Relaxed structures from a DFT study of an O vacancy near the interface of amorphous HfO2 on amorphous In3GaZn2O8

They can include metastable forms and reference structures, such as a clean host or a free molecule. Learned potentials proposed many of the starting structures, and made any amorphous part.

A reaction's end (Ga10Hf40In30O159Zn20), relaxed in HSE06:
259
Lattice="11 0 0 0 11 0 0 0 26.6804" pbc="T T T"
O 4.322 5.794 0.326
O 5.072 0.021 0.545
O 3.427 8.309 0.694
Ga 0.823 4.108 0.77
O 10.393 5.315 0.941
In 9.642 1.878 0.976
Zn 5.024 1.891 1.118
O 0.36 7.705 1.108
O 7.54 9.669 1.412
O 7 5.324 1.455
Zn 6.862 7.447 1.484
O 8.803 7.348 1.628
In 9.678 9.432 1.768
O 0.735 10.167 1.818
In 1.894 0.93 1.871
O 0.602 2.608 1.919
O 1.9 5.1 1.981
In 4.722 9.545 1.966
In 3.624 6.553 2.094
Zn 7.208 0.399 2.239
O 3.543 2.178 2.443
Zn 5.894 4.128 2.433
In 8.846 5.243 2.419
O 9.24 0.436 2.485
O 6.43 2.289 2.502
Ga 0.717 6.484 2.464
O 9.153 3.192 2.804
O 5.329 7.67 2.763
O 3.081 10.469 2.966
Zn 2.999 3.834 3.274
O 2.109 7.384 3.293
O 4.578 5.063 3.432
O 5.754 10.714 3.504
O 10.456 5.991 3.68
In 1.498 9.285 3.655
Zn 4.204 0.887 3.853
O 10.234 9.111 3.87
Zn 7.722 2.414 3.974
In 10.991 3.327 4.018
O 0.626 1.275 4.327
O 7.859 5.633 4.272
In 9.901 0.123 4.525
In 5.721 6.58 4.67
In 9.188 7.415 4.662
O 1.825 4.011 4.756
O 7.965 0.667 4.95
O 7.228 8.103 4.853
In 6.582 9.945 5.296
O 3.446 1.331 5.519
O 9.784 3.679 5.648
O 7.044 3.086 5.692
O 3.792 6.905 5.676
O 1.798 9.32 5.722
Ga 8.067 4.645 5.869
In 2.576 5.256 6.23
In 1.5 1.07 6.254
O 4.693 9.711 6.294
O 6.282 5.509 6.358
O 10.598 0.003 6.531
O 9.86 7.903 6.549
Ga 3.298 8.477 6.49
Ga 4.229 0.401 6.913
Zn 5.482 3.585 6.88
In 7.593 1.407 6.961
Zn 0.278 9.148 6.967
O 7.38 10.344 7.195
O 5.538 1.565 7.409
O 3.81 4.25 7.5
O 8.783 5.282 7.472
O 0.993 5.487 7.491
In 10.555 3.943 7.665
O 2.71 0.258 7.914
O 0.823 2.213 7.917
Ga 9.124 7.017 7.939
O 9.052 2.289 8.07
Zn 6.34 6.04 8.176
O 2.78 8.097 8.222
In 10.278 0.557 8.566
O 7.516 7.534 8.741
O 6.312 4.068 8.814
O 0.45 9.743 8.857
Zn 1.458 6.702 8.974
In 7.007 9.636 9.082
O 10.387 6.998 9.285
Zn 5.402 1.299 9.418
Zn 2.115 1.899 9.35
In 4.288 4.444 9.544
In 2.592 9.752 9.524
O 4.997 10.366 9.577
O 7.269 1.236 9.725
In 8.001 3.339 9.744
O 9.01 10.019 9.729
O 10.016 4.207 9.788
O 5.25 6.402 9.838
O 3.965 2.433 9.888
O 2.644 5.632 10.242
Ga 10.478 8.778 10.247
O 10.4 1.171 10.519
O 2.301 0.415 10.74
O 1.314 8.018 10.693
Ga 9.778 5.877 10.767
In 6.987 7.033 10.985
In 3.76 7.151 11.145
In 8.497 0.556 11.246
O 1.63 2.93 11.178
O 7.989 5.244 11.162
O 6.634 9.053 11.164
O 9.141 7.634 11.322
O 3.558 9.119 11.543
Ga 5.147 10.104 11.539
In 10.592 3 11.576
Zn 0.736 0.357 11.833
O 8.498 2.681 11.764
In 3.547 1.891 11.919
O 4.033 4.041 12.108
In 2.02 4.749 12.091
O 10.78 9.661 12.067
O 5.411 0.856 12.227
O 10.861 5.209 12.151
O 5.399 6.728 12.556
In 1.311 8.306 12.764
Zn 8.027 4.185 12.897
O 8.061 10.691 13.038
O 2.586 6.566 13.143
In 9.107 8.775 13.073
O 10.819 1.482 13.156
Ga 4.959 5.072 13.273
O 2.618 0.994 13.569
O 5.202 9.838 13.682
O 6.38 4.075 13.806
O 10.69 7.471 13.839
O 1.215 3.898 13.931
Zn 5.859 8.028 13.994
O 7.722 7.748 14.118
Hf 6.36 0.394 14.218
Hf 10.96 5.556 14.334
Zn 3.369 10.355 14.333
O 9.191 4.566 14.402
O 2.239 8.759 14.611
Zn 9.784 0.702 14.694
Hf 1.182 2.006 14.679
O 4.314 5.29 15.009
O 5.219 1.912 15.109
Hf 3.117 6.995 15.324
O 8.077 0.432 15.412
O 0.49 10.932 15.404
Zn 8.289 6.733 15.588
O 10.433 2.418 15.664
O 4.885 7.962 15.697
Hf 5.82 3.894 15.777
O 1.478 5.879 15.766
O 2.462 2.354 16.226
O 10.006 5.948 16.221
O 5.859 10.749 16.191
O 3.121 10.696 16.301
O 7.489 2.808 16.4
Hf 9.261 3.857 16.417
O 6.95 5.453 16.386
Hf 1.371 9.732 16.704
Hf 4.346 1.192 16.85
O 7.65 7.944 17.092
O 2.409 7.816 17.191
Hf 5.815 8.931 17.213
Hf 7.803 0.921 17.332
O 4.652 3.387 17.343
O 10.773 8.289 17.401
O 0.152 4.113 17.576
Hf 0.637 6.413 17.575
O 9.487 10.691 17.724
Hf 2.037 3.311 17.894
O 8.66 4.675 18.202
O 5.957 1.269 18.32
O 9.255 2.088 18.265
Hf 7.098 6.022 18.349
Hf 9.049 8.813 18.391
O 5.32 7.409 18.464
O 7.232 10.031 18.544
O 1.3 10.666 18.512
O 4.511 9.919 18.553
O 3.37 1.885 18.684
O 2.199 5.199 18.663
O 0.905 2.144 19.118
Hf 10.503 0.587 19.266
O 6.01 4.793 19.319
Hf 5.257 2.986 19.433
Hf 10.076 3.699 19.414
O 10.722 5.927 19.471
O 8.35 7.185 19.514
Hf 3.692 8.201 19.487
O 1.588 7.787 19.803
Hf 2.511 0.693 20.114
O 10.031 9.47 20.074
Hf 5.938 10.726 20.058
O 6.847 2.402 20.503
Hf 1.575 5.808 20.562
O 3.673 6.553 20.648
O 4.533 1.047 20.728
O 9.853 1.986 20.728
O 8.742 4.519 20.722
O 5.087 9.055 20.936
O 2.741 9.758 20.854
O 0.648 0.211 21.034
O 0.509 4.037 20.99
O 4.341 3.701 21.131
Hf 9.339 6.355 21.135
Hf 0.746 9.097 21.249
O 7.361 10.622 21.418
O 2.321 1.974 21.705
O 0.156 6.983 21.863
Hf 7.529 3.467 21.97
Hf 0.351 2.232 22.091
O 8.093 7.631 22.096
Hf 4.456 5.499 22.206
O 6.465 5.207 22.363
O 2.29 5.559 22.467
Hf 4.188 2.181 22.644
Hf 3.942 9.169 22.67
Hf 8.307 9.524 22.681
O 2.006 8.514 22.921
O 10.335 9.386 22.919
O 4.207 0.085 23.14
O 8.899 5.409 23.076
O 6.23 2.377 23.25
O 4.894 7.383 23.25
O 8.919 2.658 23.299
O 4.1 4.089 23.608
O 0.62 0.788 23.745
Hf 1.396 6.742 23.725
O 0.447 3.381 23.795
Hf 7.253 6.599 23.773
O 7.344 8.66 24.256
O 8.652 10.95 24.262
O 3.254 1.932 24.516
Hf 9.72 4.264 24.568
Hf 7.554 1.733 24.692
Hf 10.558 10.395 24.747
O 3.886 9.256 24.848
O 6.16 0.228 24.964
O 5.756 5.805 25.008
O 10.928 6.077 24.952
O 2.864 6.327 24.968
Hf 4.144 0.198 25.292
Hf 1.24 2.001 25.293
O 8.065 3.509 25.519
O 8.364 6.161 25.48
Hf 3.907 4.356 25.579
Hf 4.51 7.418 25.622
O 9.406 9.086 26.14
Hf 7.335 9.901 26.054
O 10.873 0.681 26.227
O 10.626 3.173 26.192
O 2.167 3.652 26.256
Zn 6.792 4.717 26.322
O 5.289 3.183 26.402
O 2.473 0.63 26.51
Hf 9.873 7.019 26.496
O 6.094 8.303 26.54
O 7.993 0.968 26.631
In 1.587 9.117 26.635
